Relaxed structures from a DFT study of these cases:
- the reaction Y(hfac)* + Hhfac(g) → Y(hfac)2* + H* (on O) at a top Y atom (originally bonded to 5 O) on bare bixbyite Y2O3(111)
- a top Y atom (originally bonded to 5 O) carrying 1 hfac (the surface has 1 H on its O atoms) on bare bixbyite Y2O3(111)
- a top Y atom (originally bonded to 5 O) carrying 2 hfac (the surface has 2 H on its O atoms) on bare bixbyite Y2O3(111)

They can include metastable forms and reference structures, such as a clean host or a free molecule. Learned potentials proposed many of the starting structures, and made any amorphous part.

A slab (C10F12H4O76Y48), relaxed in r2SCAN+rVV10 with the first 40 atoms held:
150
Lattice="14.9658 0 0 -7.4829 12.9608 0 0 0 27.5" pbc="T T F"
O -0.028 6.558 6
O -1.793 9.699 6
O 1.81 9.658 6
O 3.585 6.307 6.317
O -3.818 6.697 6.316
O 0.222 12.912 6.317
O 9.199 3.11 6.449
O 7.665 6.412 6.45
O 10.955 0.029 6.457
O 5.573 3.434 6.451
O 2.027 3.454 6.459
O 9.457 9.473 6.458
Y -0.003 8.639 6.75
Y 7.278 2.026 6.811
Y 9.565 5.29 6.811
Y 5.596 5.64 6.811
Y -1.866 5.791 6.893
Y 3.394 8.45 6.894
Y -1.538 11.675 6.894
Y 11.103 2.109 7.04
Y 3.754 2.286 7.041
Y 1.62 5.534 7.039
Y 7.582 8.562 7.041
Y -3.504 8.785 7.039
Y 1.873 11.597 7.039
Y 0.318 2.337 7.259
Y -5.621 11.512 7.259
Y 5.294 12.068 7.259
O 1.976 0.774 7.368
O 13.301 1.325 7.368
O 7.161 10.857 7.368
O 5.379 0.816 7.641
O 11.563 4.25 7.64
O 5.496 7.889 7.642
O -0.355 4.382 7.806
O 3.86 10.463 7.805
O -3.515 11.071 7.805
O -1.696 7.598 8.076
O 1.743 7.694 8.076
O -0.058 10.624 8.076
O 7.551 2.275 8.975
O 5.671 5.264 8.97
O 9.205 5.389 8.977
O 11.012 1.888 9.211
O 3.627 2.488 9.21
O 7.82 8.576 9.204
O 2.001 5.135 9.362
O -4.058 8.66 9.351
O -5.807 11.657 9.439
O 2.042 12.13 9.366
O 5.521 12.146 9.444
O 0.272 2.096 9.45
Y 2.145 0.882 9.808
Y 5.591 1.34 9.82
Y 11.006 4.178 9.817
Y 5.844 7.442 9.787
Y 7.186 10.659 9.819
Y 13.106 1.379 9.876
Y 0.004 4.33 10.001
Y 7.484 4.32 10.021
Y -3.747 10.791 10.021
Y 3.734 10.804 10.018
Y 9.118 1.185 10.219
Y 3.947 4.481 10.218
Y 1.823 7.259 10.214
Y 9.391 7.293 10.236
Y -2.156 7.753 10.206
Y 0.299 10.919 10.212
O -0.291 6.528 10.597
O 2.002 9.468 10.634
O -1.713 9.95 10.588
O -2.003 3.478 10.688
O 5.455 9.447 10.665
O -3.445 12.953 10.676
O 7.173 0.079 10.843
O 11.339 6.162 10.808
O 3.955 6.742 10.814
O 9.277 3.32 11.012
O 7.379 6.377 11.014
O 5.744 3.245 11.058
O 1.678 1.063 11.94
O 7.506 10.995 11.97
O 13.068 0.899 12.082
O 0.351 4.254 12.226
O -3.982 10.554 12.246
O 3.736 11.158 12.244
O 9.531 0.814 12.429
O 3.382 4.387 12.389
O 9.564 7.879 12.37
O -1.975 7.862 12.65
O 0.264 10.728 12.551
O 1.649 7.345 12.677
Y -0.337 6.331 12.777
Y -1.873 10.079 12.78
Y -1.544 3.13 12.916
Y 2.18 9.595 12.866
Y 5.624 9.903 12.889
Y 7.42 0.024 13.018
Y 3.82 6.531 12.981
Y -3.959 12.823 12.983
Y 1.885 2.866 13.147
Y 11.176 6.383 13.071
Y 0.059 0.044 13.167
Y 9.242 3.044 13.212
Y 5.385 3.361 13.233
O 9.292 5.2 13.194
Y 7.648 6.625 13.172
Y 9.035 9.925 13.191
Y 11.392 0.091 13.334
O 7.261 2.204 13.526
O -2.039 5.15 13.523
O 5.738 5.548 13.537
O 4.03 8.605 13.55
O -1.964 12.146 13.558
O 3.803 1.949 13.719
O 7.242 8.705 13.715
O 11.389 2.453 13.866
O 0.031 2.072 14.01
O -5.718 11.963 14.008
O 5.755 11.843 14.245
O 2.188 11.438 14.591
H 11.411 2.694 14.802
H 5.819 11.742 15.199
O 10.611 6.677 15.341
F 1.13 9.116 15.252
O 9.433 3.763 15.573
F -5.233 9.166 15.565
O 11.188 0.502 15.708
F -0.456 10.534 15.677
C 1.779 11.343 15.787
F 6.265 3.869 16.012
C 9.541 6.812 15.967
C 0.794 10.188 16.037
C 8.593 4.475 16.135
C 8.546 5.881 16.299
C 9.339 8.247 16.514
C 10.517 0.236 16.716
C 7.388 3.713 16.767
F 7.634 2.409 16.853
H 7.706 6.264 16.862
F 8.095 8.557 16.861
C 2.077 12.171 16.852
F 0.76 9.761 17.291
F 11.18 2.319 17.637
F -4.831 8.451 17.567
H 1.605 12.007 17.808
C 10.841 1.075 17.969
F 7.089 4.163 17.993
F 11.881 0.518 18.618
F 9.81 1.134 18.824

A slab (C10F12H4O76Y48), relaxed in r2SCAN+rVV10 with the first 40 atoms held:
150
Lattice="14.9658 0 0 -7.4829 12.9608 0 0 0 27.5" pbc="T T F"
O -0.028 6.558 6
O -1.793 9.699 6
O 1.81 9.658 6
O 3.585 6.307 6.317
O -3.818 6.697 6.316
O 0.222 12.912 6.317
O 9.199 3.11 6.449
O 7.665 6.412 6.45
O 10.955 0.029 6.457
O 5.573 3.434 6.451
O 2.027 3.454 6.459
O 9.457 9.473 6.458
Y -0.003 8.639 6.75
Y 7.278 2.026 6.811
Y 9.565 5.29 6.811
Y 5.596 5.64 6.811
Y -1.866 5.791 6.893
Y 3.394 8.45 6.894
Y -1.538 11.675 6.894
Y 11.103 2.109 7.04
Y 3.754 2.286 7.041
Y 1.62 5.534 7.039
Y 7.582 8.562 7.041
Y -3.504 8.785 7.039
Y 1.873 11.597 7.039
Y 0.318 2.337 7.259
Y -5.621 11.512 7.259
Y 5.294 12.068 7.259
O 1.976 0.774 7.368
O 13.301 1.325 7.368
O 7.161 10.857 7.368
O 5.379 0.816 7.641
O 11.563 4.25 7.64
O 5.496 7.889 7.642
O -0.355 4.382 7.806
O 3.86 10.463 7.805
O -3.515 11.071 7.805
O -1.696 7.598 8.076
O 1.743 7.694 8.076
O -0.058 10.624 8.076
O 7.552 2.275 8.976
O 5.671 5.264 8.97
O 9.205 5.389 8.977
O 11.011 1.889 9.212
O 3.627 2.488 9.21
O 7.821 8.576 9.204
O 2.001 5.136 9.362
O -4.058 8.66 9.352
O -5.807 11.657 9.439
O 2.042 12.13 9.366
O 5.521 12.146 9.444
O 0.272 2.096 9.45
Y 2.145 0.882 9.808
Y 5.591 1.34 9.819
Y 11.006 4.178 9.817
Y 5.844 7.443 9.787
Y 7.186 10.659 9.819
Y 13.106 1.379 9.875
Y 0.004 4.33 10.001
Y 7.484 4.32 10.021
Y -3.747 10.792 10.021
Y 3.734 10.804 10.018
Y 9.118 1.186 10.219
Y 3.947 4.481 10.218
Y 1.823 7.26 10.214
Y 9.391 7.293 10.236
Y -2.156 7.753 10.206
Y 0.299 10.919 10.212
O -0.29 6.528 10.597
O 2.001 9.469 10.635
O -1.713 9.95 10.589
O -2.002 3.478 10.687
O 5.455 9.447 10.665
O -3.444 12.953 10.676
O 7.173 0.079 10.843
O 11.338 6.161 10.808
O 3.955 6.742 10.813
O 9.277 3.321 11.014
O 7.379 6.377 11.014
O 5.744 3.245 11.057
O 1.678 1.063 11.939
O 7.506 10.995 11.97
O 13.068 0.899 12.081
O 0.352 4.254 12.225
O -3.982 10.553 12.246
O 3.736 11.158 12.244
O 9.529 0.815 12.43
O 3.382 4.387 12.389
O 9.564 7.878 12.371
O 0.264 10.729 12.553
O 1.649 7.346 12.678
O -1.976 7.862 12.65
Y -0.337 6.331 12.777
Y -1.873 10.079 12.78
Y -1.543 3.13 12.915
Y 2.18 9.595 12.867
Y 5.624 9.903 12.889
Y 7.418 0.025 13.018
Y 3.82 6.531 12.982
Y -3.96 12.823 12.983
Y 1.885 2.866 13.146
Y 11.177 6.382 13.072
Y 0.059 0.044 13.166
Y 9.241 3.044 13.214
Y 5.384 3.361 13.232
O 9.292 5.2 13.199
Y 7.648 6.625 13.172
Y 9.035 9.924 13.191
Y 11.391 0.092 13.333
O 7.259 2.205 13.527
O -2.038 5.15 13.522
O 5.738 5.547 13.538
O 4.031 8.605 13.548
O -1.965 12.145 13.558
O 3.803 1.948 13.718
O 7.241 8.705 13.715
O 11.39 2.455 13.861
O 0.031 2.071 14.01
O -5.718 11.962 14.008
O 5.754 11.845 14.246
O 2.192 11.437 14.592
H 11.411 2.696 14.797
H 5.821 11.743 15.199
O 10.625 6.663 15.347
F 1.135 9.12 15.257
O 9.438 3.756 15.575
F -5.223 9.155 15.56
O 11.178 0.516 15.707
F -0.458 10.528 15.686
C 1.774 11.351 15.785
F 6.273 3.884 16.039
C 9.557 6.803 15.975
C 0.796 10.192 16.041
C 8.604 4.469 16.145
C 8.562 5.875 16.312
C 9.36 8.24 16.518
C 10.499 0.255 16.711
C 7.4 3.711 16.782
C 2.056 12.192 16.845
F 7.636 2.404 16.855
H 7.726 6.26 16.881
F 8.121 8.551 16.877
F 0.77 9.768 17.296
F 11.116 2.354 17.631
F -4.797 8.449 17.56
H 1.577 12.033 17.798
C 10.819 1.098 17.963
F 7.116 4.153 18.015
F 11.887 0.569 18.589
F 9.804 1.124 18.837

A slab (C10F12H4O76Y48), relaxed in r2SCAN+rVV10 with the first 40 atoms held:
150
Lattice="14.9658 0 0 -7.4829 12.9608 0 0 0 27.5" pbc="T T F"
O -0.028 6.558 6
O -1.793 9.699 6
O 1.81 9.658 6
O 3.585 6.307 6.317
O -3.818 6.697 6.316
O 0.222 12.912 6.317
O 9.199 3.11 6.449
O 7.665 6.412 6.45
O 10.955 0.029 6.457
O 5.573 3.434 6.451
O 2.027 3.454 6.459
O 9.457 9.473 6.458
Y -0.003 8.639 6.75
Y 7.278 2.026 6.811
Y 9.565 5.29 6.811
Y 5.596 5.64 6.811
Y -1.866 5.791 6.893
Y 3.394 8.45 6.894
Y -1.538 11.675 6.894
Y 11.103 2.109 7.04
Y 3.754 2.286 7.041
Y 1.62 5.534 7.039
Y 7.582 8.562 7.041
Y -3.504 8.785 7.039
Y 1.873 11.597 7.039
Y 0.318 2.337 7.259
Y -5.621 11.512 7.259
Y 5.294 12.068 7.259
O 1.976 0.774 7.368
O 13.301 1.325 7.368
O 7.161 10.857 7.368
O 5.379 0.816 7.641
O 11.563 4.25 7.64
O 5.496 7.889 7.642
O -0.355 4.382 7.806
O 3.86 10.463 7.805
O -3.515 11.071 7.805
O -1.696 7.598 8.076
O 1.743 7.694 8.076
O -0.058 10.624 8.076
O 7.53 2.293 8.975
O 5.671 5.271 8.974
O 9.209 5.391 8.985
O 11.009 1.889 9.212
O 3.618 2.488 9.209
O 7.827 8.58 9.201
O 1.996 5.139 9.367
O -4.051 8.653 9.354
O -5.802 11.654 9.44
O 2.034 12.13 9.351
O 5.525 12.154 9.432
O 0.277 2.111 9.45
Y 2.144 0.883 9.813
Y 5.588 1.342 9.823
Y 10.986 4.15 9.838
Y 5.843 7.447 9.787
Y 7.182 10.667 9.812
Y 13.113 1.384 9.852
Y 0.001 4.333 10.009
Y -3.737 10.797 10.018
Y 3.733 10.822 10.017
Y 7.485 4.31 10.061
Y 9.095 1.191 10.213
Y 3.949 4.48 10.217
Y 1.846 7.269 10.203
Y 9.382 7.289 10.204
Y -2.143 7.754 10.197
Y 0.304 10.922 10.213
O -0.269 6.546 10.612
O 2.011 9.47 10.63
O -1.705 9.933 10.595
O -2.003 3.49 10.695
O 5.462 9.458 10.662
O -3.452 12.953 10.684
O 7.143 0.055 10.829
O 11.357 6.152 10.829
O 3.962 6.742 10.817
O 9.264 3.316 11.035
O 7.386 6.396 11.014
O 5.719 3.252 11.052
O 1.675 1.078 11.943
O 13.15 0.869 12.029
O 7.503 11.016 11.962
O -3.974 10.547 12.235
O 3.75 11.184 12.22
O 9.48 0.748 12.342
O 0.289 4.293 12.267
O 3.362 4.398 12.393
O 9.58 7.883 12.364
O 0.273 10.702 12.58
O 1.658 7.344 12.69
O -1.962 7.817 12.668
Y -0.256 6.366 12.774
Y -1.867 10.069 12.783
Y -1.616 3.015 12.913
Y 2.213 9.617 12.862
Y 5.616 9.953 12.882
Y 7.431 0.032 13.027
Y 11.099 6.445 13.016
Y 3.851 6.526 12.985
Y -3.947 12.826 12.991
Y 1.868 2.876 13.149
Y 0.057 0.046 13.165
Y 5.393 3.339 13.241
O 9.325 5.213 13.164
Y 7.65 6.641 13.171
Y 9.037 9.952 13.161
Y 11.343 0.219 13.278
Y 9.308 3.014 13.32
O 7.234 2.176 13.437
O 5.767 5.537 13.543
O 4.062 8.602 13.515
O 11.4 2.435 13.609
O -1.965 12.111 13.582
O 3.782 1.95 13.723
O 7.255 8.734 13.698
O -1.997 5.17 13.856
O 0.015 2.064 14.015
O -5.711 11.96 14.005
O 5.69 11.926 14.272
O 2.389 11.287 14.627
H -2.29 5.04 14.766
O 9.719 0.985 15.242
H 5.824 11.759 15.21
F -4.71 9.153 15.268
O 10.698 6.492 15.374
F 1.467 8.968 15.375
O 8.666 4.021 15.549
F 6.045 3.622 15.912
C 9.646 6.934 15.891
C 2.221 11.163 15.872
C 8.034 4.973 15.997
C 8.401 6.345 16.126
C 9.796 8.405 16.347
C 9.709 0.563 16.414
C 2.044 9.72 16.369
C 6.63 4.639 16.59
F 5.771 5.668 16.585
H 7.658 6.99 16.573
F 3.214 9.15 16.657
F 8.692 9.005 16.773
C 2.206 12.174 16.816
F 10.434 2.662 17.246
F -4.234 8.514 17.284
F 1.253 9.616 17.436
C 9.659 1.619 17.538
F 8.401 2.05 17.711
F 6.761 4.237 17.86
H 2.118 11.929 17.863
F 10.078 1.116 18.715

A slab (C10F12H4O76Y48), relaxed in r2SCAN+rVV10 with the first 40 atoms held:
150
Lattice="14.9658 0 0 -7.4829 12.9608 0 0 0 27.5" pbc="T T F"
O -0.028 6.558 6
O -1.793 9.699 6
O 1.81 9.658 6
O 3.585 6.307 6.317
O -3.818 6.697 6.316
O 0.222 12.912 6.317
O 9.199 3.11 6.449
O 7.665 6.412 6.45
O 10.955 0.029 6.457
O 5.573 3.434 6.451
O 2.027 3.454 6.459
O 9.457 9.473 6.458
Y -0.003 8.639 6.75
Y 7.278 2.026 6.811
Y 9.565 5.29 6.811
Y 5.596 5.64 6.811
Y -1.866 5.791 6.893
Y 3.394 8.45 6.894
Y -1.538 11.675 6.894
Y 11.103 2.109 7.04
Y 3.754 2.286 7.041
Y 1.62 5.534 7.039
Y 7.582 8.562 7.041
Y -3.504 8.785 7.039
Y 1.873 11.597 7.039
Y 0.318 2.337 7.259
Y -5.621 11.512 7.259
Y 5.294 12.068 7.259
O 1.976 0.774 7.368
O 13.301 1.325 7.368
O 7.161 10.857 7.368
O 5.379 0.816 7.641
O 11.563 4.25 7.64
O 5.496 7.889 7.642
O -0.355 4.382 7.806
O 3.86 10.463 7.805
O -3.515 11.071 7.805
O -1.696 7.598 8.076
O 1.743 7.694 8.076
O -0.058 10.624 8.076
O 7.541 2.293 8.972
O 5.685 5.272 8.973
O 9.208 5.394 8.987
O 11.012 1.896 9.206
O 3.618 2.487 9.205
O 7.827 8.572 9.21
O 1.994 5.137 9.358
O -4.055 8.66 9.363
O -5.804 11.653 9.438
O 2.04 12.128 9.352
O 5.514 12.148 9.438
O 0.269 2.097 9.452
Y 2.142 0.881 9.809
Y 5.588 1.344 9.816
Y 11.001 4.169 9.822
Y 5.864 7.433 9.805
Y 7.179 10.663 9.807
Y 13.104 1.38 9.872
Y -0.001 4.329 10.004
Y -3.739 10.798 10.015
Y 3.729 10.794 10.005
Y 7.489 4.327 10.055
Y 9.108 1.195 10.186
Y 3.945 4.486 10.2
Y 1.827 7.256 10.216
Y -2.143 7.764 10.199
Y 0.308 10.926 10.213
Y 9.378 7.29 10.254
O -0.291 6.527 10.608
O 1.993 9.463 10.636
O -1.698 9.953 10.593
O -2.006 3.477 10.697
O 5.455 9.449 10.651
O -3.446 12.957 10.68
O 7.162 0.073 10.833
O 11.351 6.164 10.808
O 3.961 6.74 10.809
O 5.724 3.251 11.033
O 9.282 3.321 11.042
O 7.397 6.368 11.069
O 1.677 1.059 11.94
O 7.491 11.023 11.951
O 13.058 0.884 12.067
O 0.345 4.255 12.233
O -3.968 10.561 12.236
O 3.726 11.148 12.219
O 9.534 0.803 12.327
O 3.379 4.386 12.371
O 9.593 7.86 12.401
O 0.291 10.747 12.592
O 1.657 7.332 12.68
O -1.96 7.867 12.666
Y -0.325 6.324 12.789
Y -1.862 10.09 12.778
Y -1.546 3.115 12.93
Y 2.191 9.576 12.871
Y 5.622 9.912 12.869
Y 7.435 0.049 13.013
Y 11.197 6.382 13.008
Y 3.842 6.524 12.979
Y -3.957 12.824 12.987
Y 1.884 2.864 13.142
Y 9.034 9.934 13.144
Y 0.048 0.044 13.164
Y 5.37 3.363 13.196
Y 11.342 0.085 13.265
Y 9.265 3.006 13.263
O 9.391 5.156 13.254
Y 7.689 6.603 13.308
O 7.243 2.232 13.449
O -2.052 5.143 13.548
O 4.046 8.596 13.527
O 5.744 5.526 13.567
O 7.245 8.724 13.644
O -1.949 12.149 13.575
O 3.799 1.947 13.72
O 11.452 2.35 13.877
O 0.038 2.064 14.004
O -5.727 11.958 13.995
O 5.694 11.885 14.265
O 2.4 11.342 14.682
H 11.372 2.719 14.774
O 9.409 1.081 15.09
H 5.825 11.688 15.197
F 1.181 9.053 15.259
F -4.708 9.214 15.251
O 8.552 6.57 15.604
O 10.471 4.038 15.729
C 1.808 11.276 15.798
C 11.194 4.991 16.024
C 10.915 6.384 16.047
C 9.657 7.002 15.959
F -1.904 3.482 16.069
C 8.913 0.692 16.165
C 9.7 8.512 16.334
C 1.602 9.843 16.309
F 7.931 2.839 16.447
F -1.432 5.566 16.444
H -3.246 7.008 16.413
F 8.505 9.026 16.535
C -2.376 4.618 16.601
C 1.338 12.313 16.588
F 2.744 9.317 16.744
C 8.365 1.775 17.118
F 0.685 9.724 17.263
F -4.487 8.803 17.373
H 0.849 12.087 17.522
F 7.353 1.313 17.87
F 9.346 2.165 17.949
F -2.506 4.411 17.926

A slab (C10F12H4O76Y48), relaxed in r2SCAN+rVV10 with the first 40 atoms held:
150
Lattice="14.9658 0 0 -7.4829 12.9608 0 0 0 27.5" pbc="T T F"
O -0.028 6.558 6
O -1.793 9.699 6
O 1.81 9.658 6
O 3.585 6.307 6.317
O -3.818 6.697 6.316
O 0.222 12.912 6.317
O 9.199 3.11 6.449
O 7.665 6.412 6.45
O 10.955 0.029 6.457
O 5.573 3.434 6.451
O 2.027 3.454 6.459
O 9.457 9.473 6.458
Y -0.003 8.639 6.75
Y 7.278 2.026 6.811
Y 9.565 5.29 6.811
Y 5.596 5.64 6.811
Y -1.866 5.791 6.893
Y 3.394 8.45 6.894
Y -1.538 11.675 6.894
Y 11.103 2.109 7.04
Y 3.754 2.286 7.041
Y 1.62 5.534 7.039
Y 7.582 8.562 7.041
Y -3.504 8.785 7.039
Y 1.873 11.597 7.039
Y 0.318 2.337 7.259
Y -5.621 11.512 7.259
Y 5.294 12.068 7.259
O 1.976 0.774 7.368
O 13.301 1.325 7.368
O 7.161 10.857 7.368
O 5.379 0.816 7.641
O 11.563 4.25 7.64
O 5.496 7.889 7.642
O -0.355 4.382 7.806
O 3.86 10.463 7.805
O -3.515 11.071 7.805
O -1.696 7.598 8.076
O 1.743 7.694 8.076
O -0.058 10.624 8.076
O 7.566 2.303 8.98
O 5.703 5.286 8.964
O 9.22 5.413 9.003
O 10.978 1.925 9.222
O 3.624 2.464 9.203
O 7.827 8.556 9.226
O 1.989 5.136 9.336
O 2.039 12.162 9.341
O 0.267 2.084 9.441
O -4.047 8.637 9.389
O -5.801 11.655 9.448
O 5.525 12.152 9.428
Y 5.586 1.329 9.828
Y 13.117 1.395 9.847
Y 11.019 4.179 9.84
Y 5.808 7.435 9.808
Y 7.186 10.66 9.812
Y 2.137 0.9 9.861
Y -0.001 4.325 10.01
Y 7.464 4.323 10.029
Y -3.743 10.787 10.018
Y 3.734 10.815 9.996
Y 9.09 1.183 10.187
Y 3.935 4.484 10.179
Y 1.833 7.265 10.217
Y -2.074 7.741 10.195
Y 0.307 10.925 10.201
Y 9.394 7.278 10.268
O 2.013 9.503 10.581
O -1.697 9.93 10.584
O 12.936 3.471 10.687
O -0.27 6.49 10.655
O 5.456 9.457 10.653
O -3.441 12.938 10.713
O 7.162 0.05 10.827
O 3.938 6.71 10.842
O 11.374 6.184 10.87
O 5.747 3.25 11
O 7.365 6.364 11.087
O 9.281 3.468 11.187
O 13.153 0.844 12.006
O 1.705 1.092 11.996
O 7.516 10.965 11.971
O 0.318 4.16 12.174
O -3.995 10.457 12.237
O 3.752 11.157 12.205
O 9.511 0.754 12.311
O 3.419 4.297 12.275
O 1.639 7.461 12.534
O 9.497 7.628 12.519
O 0.277 10.707 12.557
O -1.862 7.863 12.73
Y 2.205 9.589 12.821
Y -1.849 10.086 12.768
Y -0.114 6.172 12.906
Y 5.575 9.931 12.868
Y -1.647 3.078 12.971
Y -3.965 12.869 13.011
Y 0.086 0.083 13.147
Y 3.616 6.414 13.098
Y -3.506 6.552 13.052
Y -0.041 12.938 13.052
Y 11.437 0.172 13.201
Y 5.351 3.337 13.173
Y 7.468 6.727 13.22
Y 9.035 9.936 13.177
O 7.199 2.129 13.321
Y 9.283 2.769 13.275
Y 1.857 3.016 13.312
O 4.052 8.541 13.486
O -1.997 5.159 13.58
O 5.669 5.538 13.623
O -1.97 12.111 13.584
O 11.357 2.321 13.718
O 3.79 1.958 13.778
O 7.21 8.743 13.75
O -0.023 2.057 14.042
O -5.713 11.924 14.004
O 5.683 11.901 14.256
O 1.781 5.275 14.351
O 8.537 4.777 14.558
O 2.269 11.358 14.577
O 9.142 1.033 15.091
O 10.473 6.845 15.153
H 5.838 11.757 15.194
H 1.69 5.36 15.304
C 8.029 5.257 15.617
F 1.763 9.009 15.594
F -4.994 9.479 15.606
F 6.458 3.433 15.677
C 2.278 11.304 15.837
C 9.545 7.18 15.905
C 9.553 0.725 16.227
C 8.37 6.472 16.208
C 6.906 4.492 16.364
C 2.385 9.889 16.427
F 3.658 9.504 16.54
F 9.784 3.062 16.589
F 5.871 5.29 16.639
C 9.755 8.545 16.585
C 2.264 12.382 16.712
H 7.731 6.857 16.989
C 9.892 1.875 17.196
F 8.724 8.965 17.309
F -4.122 8.536 17.351
F 7.376 4.035 17.535
F 1.807 9.775 17.625
F 11.145 1.759 17.656
H 2.43 12.223 17.768
F 9.068 1.867 18.257
